Relaxed structures from a DFT study of an adlayer of Cp on Pt(111)

They can include metastable forms and reference structures, such as a clean host or a free molecule. Learned potentials proposed many of the starting structures, and made any amorphous part.

A slab (C5H5Pt100), relaxed in rev-vdW-DF2 with the first 50 atoms held:
110
Lattice="13.9799 0 0 -6.99 12.107 0 0 0 25" pbc="T T F"
Pt 0 0 6
Pt 2.796 0 6
Pt 5.592 0 6
Pt 8.388 0 6
Pt 11.184 0 6
Pt -1.398 2.421 6
Pt 1.398 2.421 6
Pt 4.194 2.421 6
Pt 6.99 2.421 6
Pt 9.786 2.421 6
Pt -2.796 4.843 6
Pt 0 4.843 6
Pt 2.796 4.843 6
Pt 5.592 4.843 6
Pt 8.388 4.843 6
Pt -4.194 7.264 6
Pt -1.398 7.264 6
Pt 1.398 7.264 6
Pt 4.194 7.264 6
Pt 6.99 7.264 6
Pt -5.592 9.686 6
Pt -2.796 9.686 6
Pt 0 9.686 6
Pt 2.796 9.686 6
Pt 5.592 9.686 6
Pt 0 1.614 8.283
Pt 2.796 1.614 8.283
Pt 5.592 1.614 8.283
Pt 8.388 1.614 8.283
Pt 11.184 1.614 8.283
Pt -1.398 4.036 8.283
Pt 1.398 4.036 8.283
Pt 4.194 4.036 8.283
Pt 6.99 4.036 8.283
Pt 9.786 4.036 8.283
Pt -2.796 6.457 8.283
Pt 0 6.457 8.283
Pt 2.796 6.457 8.283
Pt 5.592 6.457 8.283
Pt 8.388 6.457 8.283
Pt -4.194 8.878 8.283
Pt -1.398 8.878 8.283
Pt 1.398 8.878 8.283
Pt 4.194 8.878 8.283
Pt 6.99 8.878 8.283
Pt -5.592 11.3 8.283
Pt -2.796 11.3 8.283
Pt 0 11.3 8.283
Pt 2.796 11.3 8.283
Pt 5.592 11.3 8.283
Pt 1.405 0.802 10.539
Pt 4.205 0.803 10.54
Pt 7.005 0.805 10.534
Pt 9.799 0.813 10.526
Pt 12.586 0.81 10.534
Pt 0.011 3.224 10.541
Pt 2.806 3.228 10.539
Pt 5.6 3.227 10.541
Pt 1.403 5.652 10.533
Pt 4.206 5.654 10.534
Pt 0.001 8.064 10.523
Pt 2.805 8.074 10.535
Pt 5.608 8.069 10.526
Pt -4.187 10.489 10.54
Pt -1.387 10.483 10.532
Pt 1.411 10.489 10.536
Pt 4.202 10.492 10.538
Pt 6.999 10.483 10.534
Pt 8.397 3.245 10.561
Pt 11.193 3.259 10.591
Pt -1.415 5.63 10.591
Pt 7.013 5.64 10.564
Pt 9.796 5.648 10.584
Pt -2.815 8.05 10.591
Pt 8.423 8.05 10.593
Pt 2.814 0.007 12.837
Pt 5.612 0.005 12.831
Pt -1.351 2.382 12.837
Pt 1.427 2.412 12.839
Pt 4.208 2.415 12.837
Pt 6.99 2.395 12.83
Pt 9.792 2.353 12.806
Pt 0.074 4.828 12.83
Pt 2.823 4.838 12.832
Pt 5.578 4.837 12.835
Pt -1.299 7.306 12.801
Pt 1.44 7.268 12.832
Pt 4.197 7.268 12.834
Pt 6.938 7.287 12.813
Pt -5.596 9.724 12.837
Pt -2.759 9.733 12.822
Pt 0.036 9.7 12.832
Pt 2.817 9.685 12.839
Pt 5.597 9.695 12.839
Pt -6.972 12.103 12.832
Pt 1.415 12.091 12.831
Pt 4.215 12.092 12.835
Pt 8.36 4.817 12.909
Pt -2.73 4.813 13.001
Pt -4.181 7.315 13
C 8.944 5.151 14.902
C 10.318 4.578 14.986
C -2.702 5.645 15.027
C 9.132 6.628 14.987
C -3.445 6.928 15.027
H 10.501 3.571 15.363
H -1.697 5.56 15.44
H 8.35 7.289 15.363
H -3.017 7.843 15.438
H 8.159 4.697 15.519

A slab (C5H5Pt100), relaxed in rev-vdW-DF2 with the first 50 atoms held:
110
Lattice="13.9799 0 0 -6.99 12.107 0 0 0 25" pbc="T T F"
Pt 0 0 6
Pt 2.796 0 6
Pt 5.592 0 6
Pt 8.388 0 6
Pt 11.184 0 6
Pt -1.398 2.421 6
Pt 1.398 2.421 6
Pt 4.194 2.421 6
Pt 6.99 2.421 6
Pt 9.786 2.421 6
Pt -2.796 4.843 6
Pt 0 4.843 6
Pt 2.796 4.843 6
Pt 5.592 4.843 6
Pt 8.388 4.843 6
Pt -4.194 7.264 6
Pt -1.398 7.264 6
Pt 1.398 7.264 6
Pt 4.194 7.264 6
Pt 6.99 7.264 6
Pt -5.592 9.686 6
Pt -2.796 9.686 6
Pt 0 9.686 6
Pt 2.796 9.686 6
Pt 5.592 9.686 6
Pt 0 1.614 8.283
Pt 2.796 1.614 8.283
Pt 5.592 1.614 8.283
Pt 8.388 1.614 8.283
Pt 11.184 1.614 8.283
Pt -1.398 4.036 8.283
Pt 1.398 4.036 8.283
Pt 4.194 4.036 8.283
Pt 6.99 4.036 8.283
Pt 9.786 4.036 8.283
Pt -2.796 6.457 8.283
Pt 0 6.457 8.283
Pt 2.796 6.457 8.283
Pt 5.592 6.457 8.283
Pt 8.388 6.457 8.283
Pt -4.194 8.878 8.283
Pt -1.398 8.878 8.283
Pt 1.398 8.878 8.283
Pt 4.194 8.878 8.283
Pt 6.99 8.878 8.283
Pt -5.592 11.3 8.283
Pt -2.796 11.3 8.283
Pt 0 11.3 8.283
Pt 2.796 11.3 8.283
Pt 5.592 11.3 8.283
Pt 1.402 0.808 10.532
Pt 4.175 0.793 10.538
Pt 6.966 0.798 10.538
Pt 9.769 0.809 10.526
Pt 12.581 0.818 10.536
Pt 0.012 3.237 10.541
Pt 2.81 3.245 10.539
Pt 5.588 3.232 10.528
Pt 8.379 3.222 10.528
Pt 11.185 3.23 10.537
Pt 9.799 5.646 10.536
Pt -1.382 5.655 10.539
Pt 1.419 5.662 10.543
Pt 7 5.659 10.539
Pt -2.785 8.074 10.536
Pt 0.024 8.077 10.54
Pt -1.423 10.488 10.537
Pt 1.399 10.495 10.522
Pt 4.212 5.691 10.581
Pt 2.843 8.07 10.593
Pt 5.609 8.094 10.582
Pt 8.394 8.073 10.558
Pt -4.251 10.464 10.605
Pt 4.216 10.498 10.573
Pt 6.979 10.482 10.609
Pt 8.35 0.026 12.838
Pt 0.016 0.101 12.81
Pt 11.124 0.114 12.83
Pt 4.194 2.415 12.831
Pt 6.981 2.407 12.833
Pt 9.78 2.445 12.83
Pt -1.387 2.471 12.837
Pt 1.42 2.45 12.831
Pt -2.761 4.848 12.836
Pt 5.612 4.795 12.818
Pt 8.428 4.791 12.825
Pt 0.036 4.869 12.835
Pt 2.825 4.862 12.84
Pt -4.131 7.235 12.825
Pt 7.075 7.169 12.831
Pt -1.371 7.273 12.834
Pt 1.43 7.279 12.842
Pt -2.807 9.679 12.846
Pt -0.02 9.696 12.829
Pt 2.716 9.739 12.812
Pt -4.211 12.098 12.843
Pt -1.426 12.101 12.838
Pt 4.314 7.282 13.02
Pt 8.347 9.615 13.043
Pt 5.497 9.875 12.957
C 6.779 7.645 14.827
C 5.275 7.785 14.901
C 7.403 9.019 14.909
C 5.028 9.236 15.012
C 6.266 9.953 15.017
H 7.239 6.848 15.422
H 4.082 9.65 15.365
H 6.376 10.98 15.368
H 4.73 7.106 15.57
H 8.261 9.152 15.582

A slab (C5H5Pt100), relaxed in rev-vdW-DF2 with the first 50 atoms held:
110
Lattice="13.9799 0 0 -6.99 12.107 0 0 0 25" pbc="T T F"
Pt 0 0 6
Pt 2.796 0 6
Pt 5.592 0 6
Pt 8.388 0 6
Pt 11.184 0 6
Pt -1.398 2.421 6
Pt 1.398 2.421 6
Pt 4.194 2.421 6
Pt 6.99 2.421 6
Pt 9.786 2.421 6
Pt -2.796 4.843 6
Pt 0 4.843 6
Pt 2.796 4.843 6
Pt 5.592 4.843 6
Pt 8.388 4.843 6
Pt -4.194 7.264 6
Pt -1.398 7.264 6
Pt 1.398 7.264 6
Pt 4.194 7.264 6
Pt 6.99 7.264 6
Pt -5.592 9.686 6
Pt -2.796 9.686 6
Pt 0 9.686 6
Pt 2.796 9.686 6
Pt 5.592 9.686 6
Pt 0 1.614 8.283
Pt 2.796 1.614 8.283
Pt 5.592 1.614 8.283
Pt 8.388 1.614 8.283
Pt 11.184 1.614 8.283
Pt -1.398 4.036 8.283
Pt 1.398 4.036 8.283
Pt 4.194 4.036 8.283
Pt 6.99 4.036 8.283
Pt 9.786 4.036 8.283
Pt -2.796 6.457 8.283
Pt 0 6.457 8.283
Pt 2.796 6.457 8.283
Pt 5.592 6.457 8.283
Pt 8.388 6.457 8.283
Pt -4.194 8.878 8.283
Pt -1.398 8.878 8.283
Pt 1.398 8.878 8.283
Pt 4.194 8.878 8.283
Pt 6.99 8.878 8.283
Pt -5.592 11.3 8.283
Pt -2.796 11.3 8.283
Pt 0 11.3 8.283
Pt 2.796 11.3 8.283
Pt 5.592 11.3 8.283
Pt 4.195 0.809 10.532
Pt 7.007 0.807 10.532
Pt 0.012 3.221 10.535
Pt 2.805 3.216 10.533
Pt 5.6 3.224 10.541
Pt 8.397 3.214 10.532
Pt 11.19 3.22 10.532
Pt -1.389 5.645 10.539
Pt 1.414 5.641 10.539
Pt 4.21 5.649 10.533
Pt 6.989 5.648 10.532
Pt 9.787 5.64 10.535
Pt -2.784 8.065 10.539
Pt 0.009 8.066 10.539
Pt 2.809 8.064 10.535
Pt 8.397 8.062 10.531
Pt -4.181 10.49 10.531
Pt -1.388 10.497 10.535
Pt 1.409 10.492 10.531
Pt 1.373 0.778 10.594
Pt 9.828 0.783 10.572
Pt 12.602 0.786 10.594
Pt 5.605 8.108 10.594
Pt 4.223 10.486 10.594
Pt 6.993 10.491 10.598
Pt 8.371 0.001 12.836
Pt 1.44 2.448 12.831
Pt 4.217 2.418 12.84
Pt 6.998 2.418 12.839
Pt 9.777 2.437 12.836
Pt -1.394 2.48 12.804
Pt -2.786 4.848 12.832
Pt 0.021 4.849 12.833
Pt 2.818 4.831 12.835
Pt 5.607 4.826 12.84
Pt 8.401 4.825 12.83
Pt -4.16 7.236 12.833
Pt 1.404 7.243 12.834
Pt 4.194 7.215 12.83
Pt 7.027 7.21 12.828
Pt -1.378 7.253 12.84
Pt -5.5 9.634 12.795
Pt -2.753 9.672 12.833
Pt 0.001 9.675 12.832
Pt 2.748 9.652 12.803
Pt -4.128 12.104 12.829
Pt -1.376 12.105 12.83
Pt 11.136 0.028 12.928
Pt 0.055 0.027 13.008
Pt 5.598 9.625 13.006
C 4.752 11.78 14.912
C 13.114 0.25 14.996
C 6.351 10.009 15.035
C 4.948 10.303 14.996
C 7.089 11.297 15.034
H -0.686 1.259 15.369
H 6.785 9.094 15.437
H 4.17 9.636 15.37
H -5.885 11.387 15.443
H 10.959 0.121 15.536

A slab (C10H10Pt100), relaxed in rev-vdW-DF2 with the first 50 atoms held:
120
Lattice="13.9799 0 0 -6.99 12.107 0 0 0 25" pbc="T T F"
Pt 0 0 6
Pt 2.796 0 6
Pt 5.592 0 6
Pt 8.388 0 6
Pt 11.184 0 6
Pt -1.398 2.421 6
Pt 1.398 2.421 6
Pt 4.194 2.421 6
Pt 6.99 2.421 6
Pt 9.786 2.421 6
Pt -2.796 4.843 6
Pt 0 4.843 6
Pt 2.796 4.843 6
Pt 5.592 4.843 6
Pt 8.388 4.843 6
Pt -4.194 7.264 6
Pt -1.398 7.264 6
Pt 1.398 7.264 6
Pt 4.194 7.264 6
Pt 6.99 7.264 6
Pt -5.592 9.686 6
Pt -2.796 9.686 6
Pt 0 9.686 6
Pt 2.796 9.686 6
Pt 5.592 9.686 6
Pt 0 1.614 8.283
Pt 2.796 1.614 8.283
Pt 5.592 1.614 8.283
Pt 8.388 1.614 8.283
Pt 11.184 1.614 8.283
Pt -1.398 4.036 8.283
Pt 1.398 4.036 8.283
Pt 4.194 4.036 8.283
Pt 6.99 4.036 8.283
Pt 9.786 4.036 8.283
Pt -2.796 6.457 8.283
Pt 0 6.457 8.283
Pt 2.796 6.457 8.283
Pt 5.592 6.457 8.283
Pt 8.388 6.457 8.283
Pt -4.194 8.878 8.283
Pt -1.398 8.878 8.283
Pt 1.398 8.878 8.283
Pt 4.194 8.878 8.283
Pt 6.99 8.878 8.283
Pt -5.592 11.3 8.283
Pt -2.796 11.3 8.283
Pt 0 11.3 8.283
Pt 2.796 11.3 8.283
Pt 5.592 11.3 8.283
Pt 1.406 0.8 10.518
Pt 4.211 0.808 10.533
Pt 7.014 0.807 10.518
Pt 0.021 3.217 10.528
Pt 2.816 3.226 10.533
Pt 5.603 3.227 10.536
Pt 1.413 5.651 10.524
Pt 4.214 5.659 10.518
Pt 0.005 8.064 10.522
Pt -4.186 10.495 10.53
Pt -1.38 10.49 10.523
Pt 9.826 0.794 10.57
Pt 12.565 0.79 10.584
Pt 8.398 3.24 10.551
Pt 11.198 3.254 10.585
Pt -1.409 5.626 10.588
Pt 7.012 5.642 10.554
Pt 9.8 5.645 10.58
Pt -2.81 8.05 10.587
Pt 2.81 8.092 10.553
Pt 5.61 8.1 10.568
Pt 8.427 8.052 10.589
Pt 1.428 10.482 10.555
Pt 4.21 10.493 10.581
Pt 6.977 10.468 10.584
Pt 0.118 0.046 12.799
Pt 2.854 0.019 12.838
Pt 5.609 0.015 12.835
Pt 8.347 0.012 12.806
Pt -1.308 2.436 12.824
Pt 1.463 2.431 12.841
Pt 4.224 2.419 12.846
Pt 6.983 2.407 12.837
Pt 9.773 2.393 12.798
Pt 0.089 4.832 12.827
Pt 2.835 4.823 12.834
Pt 5.589 4.821 12.838
Pt 1.434 7.239 12.825
Pt 4.196 7.203 12.803
Pt 6.971 7.249 12.805
Pt -1.293 7.303 12.801
Pt -5.523 9.722 12.833
Pt -2.743 9.735 12.821
Pt 0.01 9.701 12.83
Pt 8.367 4.819 12.905
Pt 2.775 9.665 12.905
Pt 11.226 0.043 13
Pt -2.718 4.822 12.999
Pt -4.158 7.31 12.999
Pt 5.658 9.677 13.001
C 8.954 5.16 14.898
C 3.343 10.006 14.899
C 10.324 4.579 14.983
C -2.687 5.638 15.028
C 9.154 6.635 14.987
C -3.421 6.926 15.029
C 4.709 9.419 14.986
C 5.682 10.474 15.034
C 3.548 11.481 14.986
C 4.954 11.765 15.034
H 4.878 8.403 15.346
H 9.758 0.044 15.351
H 12.386 0.568 15.439
H 10.499 3.568 15.354
H -1.681 5.546 15.438
H 8.377 7.302 15.361
H -2.985 7.84 15.433
H 6.687 10.38 15.445
H 8.166 4.711 15.515
H 2.551 9.562 15.514

A slab (C10H10Pt100), relaxed in rev-vdW-DF2 with the first 50 atoms held:
120
Lattice="13.9799 0 0 -6.99 12.107 0 0 0 25" pbc="T T F"
Pt 0 0 6
Pt 2.796 0 6
Pt 5.592 0 6
Pt 8.388 0 6
Pt 11.184 0 6
Pt -1.398 2.421 6
Pt 1.398 2.421 6
Pt 4.194 2.421 6
Pt 6.99 2.421 6
Pt 9.786 2.421 6
Pt -2.796 4.843 6
Pt 0 4.843 6
Pt 2.796 4.843 6
Pt 5.592 4.843 6
Pt 8.388 4.843 6
Pt -4.194 7.264 6
Pt -1.398 7.264 6
Pt 1.398 7.264 6
Pt 4.194 7.264 6
Pt 6.99 7.264 6
Pt -5.592 9.686 6
Pt -2.796 9.686 6
Pt 0 9.686 6
Pt 2.796 9.686 6
Pt 5.592 9.686 6
Pt 0 1.614 8.283
Pt 2.796 1.614 8.283
Pt 5.592 1.614 8.283
Pt 8.388 1.614 8.283
Pt 11.184 1.614 8.283
Pt -1.398 4.036 8.283
Pt 1.398 4.036 8.283
Pt 4.194 4.036 8.283
Pt 6.99 4.036 8.283
Pt 9.786 4.036 8.283
Pt -2.796 6.457 8.283
Pt 0 6.457 8.283
Pt 2.796 6.457 8.283
Pt 5.592 6.457 8.283
Pt 8.388 6.457 8.283
Pt -4.194 8.878 8.283
Pt -1.398 8.878 8.283
Pt 1.398 8.878 8.283
Pt 4.194 8.878 8.283
Pt 6.99 8.878 8.283
Pt -5.592 11.3 8.283
Pt -2.796 11.3 8.283
Pt 0 11.3 8.283
Pt 2.796 11.3 8.283
Pt 5.592 11.3 8.283
Pt 1.425 0.802 10.545
Pt 6.996 0.793 10.521
Pt 9.797 0.799 10.535
Pt 12.6 0.797 10.518
Pt 5.609 3.214 10.531
Pt 8.403 3.22 10.533
Pt 11.188 3.219 10.534
Pt 7.003 5.647 10.522
Pt 9.8 5.656 10.516
Pt 5.596 8.063 10.523
Pt 1.4 10.489 10.531
Pt 4.212 10.485 10.523
Pt 4.185 0.796 10.554
Pt 0.006 3.237 10.553
Pt 2.808 3.254 10.588
Pt -1.379 5.634 10.552
Pt 1.409 5.643 10.579
Pt 4.181 5.624 10.586
Pt 0.037 8.049 10.588
Pt 2.78 8.049 10.586
Pt -2.779 8.095 10.567
Pt 8.401 8.103 10.582
Pt -4.182 10.487 10.58
Pt -1.417 10.466 10.584
Pt 7.033 10.475 10.585
Pt 5.67 0.032 12.806
Pt 8.425 0.006 12.841
Pt 11.19 0.004 12.839
Pt 13.94 0.023 12.808
Pt 1.388 2.374 12.801
Pt 4.265 2.401 12.832
Pt 7.038 2.41 12.841
Pt 9.803 2.401 12.846
Pt 12.566 2.397 12.834
Pt 5.667 4.808 12.826
Pt 8.415 4.8 12.834
Pt 11.177 4.798 12.835
Pt -1.414 7.232 12.796
Pt 7.005 7.21 12.816
Pt 9.794 7.165 12.797
Pt 4.285 7.292 12.8
Pt 0.051 9.717 12.841
Pt 2.832 9.729 12.82
Pt 5.579 9.694 12.832
Pt 2.821 0.029 12.905
Pt -0.019 4.803 12.905
Pt 2.868 4.806 12.999
Pt 1.424 7.302 12.999
Pt -2.736 9.665 13.004
Pt 8.358 9.652 12.999
C 0.568 5.144 14.899
C -4.186 11.477 14.902
C 1.942 4.569 14.985
C 2.905 5.634 15.027
C 0.761 6.62 14.985
C 2.165 6.918 15.027
C -4.931 9.21 15.025
C -3.449 9.21 15.03
C -5.372 10.576 14.983
C -3.003 10.573 14.993
H 2.123 3.561 15.358
H 3.912 5.547 15.434
H -0.018 7.284 15.361
H 2.595 7.834 15.433
H -2.877 8.376 15.437
H 8.47 8.38 15.432
H -2.039 10.92 15.366
H 7.642 10.923 15.352
H 2.803 0.275 15.521
H -0.217 4.691 15.516

A slab (C10H10Pt100), relaxed in rev-vdW-DF2 with the first 50 atoms held:
120
Lattice="13.9799 0 0 -6.99 12.107 0 0 0 25" pbc="T T F"
Pt 0 0 6
Pt 2.796 0 6
Pt 5.592 0 6
Pt 8.388 0 6
Pt 11.184 0 6
Pt -1.398 2.421 6
Pt 1.398 2.421 6
Pt 4.194 2.421 6
Pt 6.99 2.421 6
Pt 9.786 2.421 6
Pt -2.796 4.843 6
Pt 0 4.843 6
Pt 2.796 4.843 6
Pt 5.592 4.843 6
Pt 8.388 4.843 6
Pt -4.194 7.264 6
Pt -1.398 7.264 6
Pt 1.398 7.264 6
Pt 4.194 7.264 6
Pt 6.99 7.264 6
Pt -5.592 9.686 6
Pt -2.796 9.686 6
Pt 0 9.686 6
Pt 2.796 9.686 6
Pt 5.592 9.686 6
Pt 0 1.614 8.283
Pt 2.796 1.614 8.283
Pt 5.592 1.614 8.283
Pt 8.388 1.614 8.283
Pt 11.184 1.614 8.283
Pt -1.398 4.036 8.283
Pt 1.398 4.036 8.283
Pt 4.194 4.036 8.283
Pt 6.99 4.036 8.283
Pt 9.786 4.036 8.283
Pt -2.796 6.457 8.283
Pt 0 6.457 8.283
Pt 2.796 6.457 8.283
Pt 5.592 6.457 8.283
Pt 8.388 6.457 8.283
Pt -4.194 8.878 8.283
Pt -1.398 8.878 8.283
Pt 1.398 8.878 8.283
Pt 4.194 8.878 8.283
Pt 6.99 8.878 8.283
Pt -5.592 11.3 8.283
Pt -2.796 11.3 8.283
Pt 0 11.3 8.283
Pt 2.796 11.3 8.283
Pt 5.592 11.3 8.283
Pt 1.419 0.806 10.531
Pt 4.204 0.798 10.522
Pt 6.998 0.777 10.521
Pt 9.804 0.787 10.531
Pt 12.601 0.8 10.534
Pt 0.023 3.23 10.535
Pt 8.418 3.205 10.523
Pt 11.209 3.225 10.52
Pt 2.813 8.063 10.532
Pt 1.393 10.469 10.513
Pt 4.207 10.487 10.531
Pt 7.01 10.476 10.522
Pt 5.624 3.234 10.571
Pt 2.826 3.258 10.585
Pt 1.452 5.635 10.577
Pt 4.238 5.641 10.579
Pt 6.996 5.632 10.607
Pt -1.366 5.672 10.586
Pt 9.803 5.668 10.581
Pt -2.813 8.048 10.582
Pt -0.022 8.044 10.569
Pt 5.616 8.061 10.556
Pt -4.189 10.455 10.56
Pt -1.425 10.459 10.555
Pt 8.377 8.006 10.658
Pt 4.219 2.322 12.809
Pt 7.084 2.293 12.83
Pt 9.857 2.35 12.841
Pt -1.331 2.385 12.838
Pt 1.449 2.408 12.835
Pt 8.485 4.72 12.803
Pt 11.246 4.727 12.796
Pt 0.088 4.792 12.841
Pt 1.414 7.279 12.819
Pt 4.154 7.354 12.828
Pt 0.05 9.706 12.803
Pt 2.801 9.727 12.83
Pt 5.592 9.728 12.83
Pt 8.338 9.708 12.824
Pt -6.965 12.106 12.834
Pt -4.189 12.096 12.829
Pt -1.361 12.073 12.828
Pt 1.448 12.075 12.831
Pt 4.236 12.101 12.844
Pt -2.799 9.695 12.909
Pt 5.734 4.65 12.963
Pt 2.899 4.898 13.015
Pt -1.356 7.21 12.99
Pt 6.869 7.245 13.049
Pt 9.705 7.215 13.023
C 4.405 6.854 14.827
C 3.789 5.474 14.903
C 5.909 6.726 14.918
C -2.798 9.028 14.904
C 4.933 4.548 15.018
C 6.165 5.275 15.026
C -3.529 6.757 15.035
C -2.046 6.763 15.022
C -3.979 8.12 15.001
C -1.61 8.131 14.981
H -0.643 8.481 15.344
H 4.83 3.518 15.363
H 7.112 4.86 15.374
H -1.462 5.936 15.426
H 9.887 5.92 15.449
H 3.933 7.647 15.419
H 9.044 8.467 15.391
H -2.798 9.936 15.52
H 2.932 5.333 15.576
H 6.43 7.406 15.607

A slab (C10H10Pt100), relaxed in rev-vdW-DF2 with the first 50 atoms held:
120
Lattice="13.9799 0 0 -6.99 12.107 0 0 0 25" pbc="T T F"
Pt 0 0 6
Pt 2.796 0 6
Pt 5.592 0 6
Pt 8.388 0 6
Pt 11.184 0 6
Pt -1.398 2.421 6
Pt 1.398 2.421 6
Pt 4.194 2.421 6
Pt 6.99 2.421 6
Pt 9.786 2.421 6
Pt -2.796 4.843 6
Pt 0 4.843 6
Pt 2.796 4.843 6
Pt 5.592 4.843 6
Pt 8.388 4.843 6
Pt -4.194 7.264 6
Pt -1.398 7.264 6
Pt 1.398 7.264 6
Pt 4.194 7.264 6
Pt 6.99 7.264 6
Pt -5.592 9.686 6
Pt -2.796 9.686 6
Pt 0 9.686 6
Pt 2.796 9.686 6
Pt 5.592 9.686 6
Pt 0 1.614 8.283
Pt 2.796 1.614 8.283
Pt 5.592 1.614 8.283
Pt 8.388 1.614 8.283
Pt 11.184 1.614 8.283
Pt -1.398 4.036 8.283
Pt 1.398 4.036 8.283
Pt 4.194 4.036 8.283
Pt 6.99 4.036 8.283
Pt 9.786 4.036 8.283
Pt -2.796 6.457 8.283
Pt 0 6.457 8.283
Pt 2.796 6.457 8.283
Pt 5.592 6.457 8.283
Pt 8.388 6.457 8.283
Pt -4.194 8.878 8.283
Pt -1.398 8.878 8.283
Pt 1.398 8.878 8.283
Pt 4.194 8.878 8.283
Pt 6.99 8.878 8.283
Pt -5.592 11.3 8.283
Pt -2.796 11.3 8.283
Pt 0 11.3 8.283
Pt 2.796 11.3 8.283
Pt 5.592 11.3 8.283
Pt 4.215 0.797 10.527
Pt 7.002 0.808 10.518
Pt 9.789 0.803 10.531
Pt -2.79 8.051 10.518
Pt 0.006 8.067 10.534
Pt 2.809 8.054 10.516
Pt -4.186 10.486 10.526
Pt -1.386 10.48 10.533
Pt 1.406 10.482 10.533
Pt 4.206 10.483 10.526
Pt 7.003 10.496 10.524
Pt 1.412 0.834 10.588
Pt 12.592 0.82 10.558
Pt 0.014 3.227 10.58
Pt 2.785 3.207 10.584
Pt 11.208 3.213 10.56
Pt 5.603 3.26 10.582
Pt 8.402 3.26 10.583
Pt -1.367 5.628 10.582
Pt 1.382 5.631 10.576
Pt 4.226 5.631 10.566
Pt 6.999 5.646 10.582
Pt 9.773 5.631 10.568
Pt 5.619 8.059 10.556
Pt 8.381 8.059 10.556
Pt 4.24 2.345 12.814
Pt 7.021 2.307 12.799
Pt 9.809 2.358 12.83
Pt -2.802 4.856 12.804
Pt 2.847 4.884 12.788
Pt -4.138 7.306 12.806
Pt -1.383 7.301 12.839
Pt 1.417 7.314 12.827
Pt 4.174 7.318 12.806
Pt -5.554 9.691 12.829
Pt -2.763 9.679 12.832
Pt 0.02 9.68 12.846
Pt 2.805 9.691 12.835
Pt 5.595 9.693 12.831
Pt 6.999 12.036 12.807
Pt -4.145 12.053 12.834
Pt -1.37 12.059 12.839
Pt 1.421 12.062 12.837
Pt 4.201 12.068 12.829
Pt 12.568 2.384 12.908
Pt 7.005 7.312 12.909
Pt 1.46 2.374 13.002
Pt 5.592 4.801 12.998
Pt 8.432 4.801 13.001
Pt 0.017 4.885 12.997
C -0.839 2.721 14.903
C 7.008 6.645 14.901
C 0.532 2.143 14.988
C 1.496 3.206 15.027
C -0.644 4.198 14.988
C 6.27 4.376 15.034
C 7.752 4.378 15.037
C 0.76 4.492 15.027
C 5.826 5.74 14.986
C 8.192 5.744 14.988
H 4.858 6.09 15.346
H 9.159 6.096 15.349
H 0.712 1.134 15.362
H 2.502 3.115 15.436
H 5.696 3.543 15.441
H 8.33 3.549 15.445
H -1.421 4.866 15.362
H 1.19 5.408 15.432
H 12.355 2.27 15.522
H 7.008 7.551 15.52
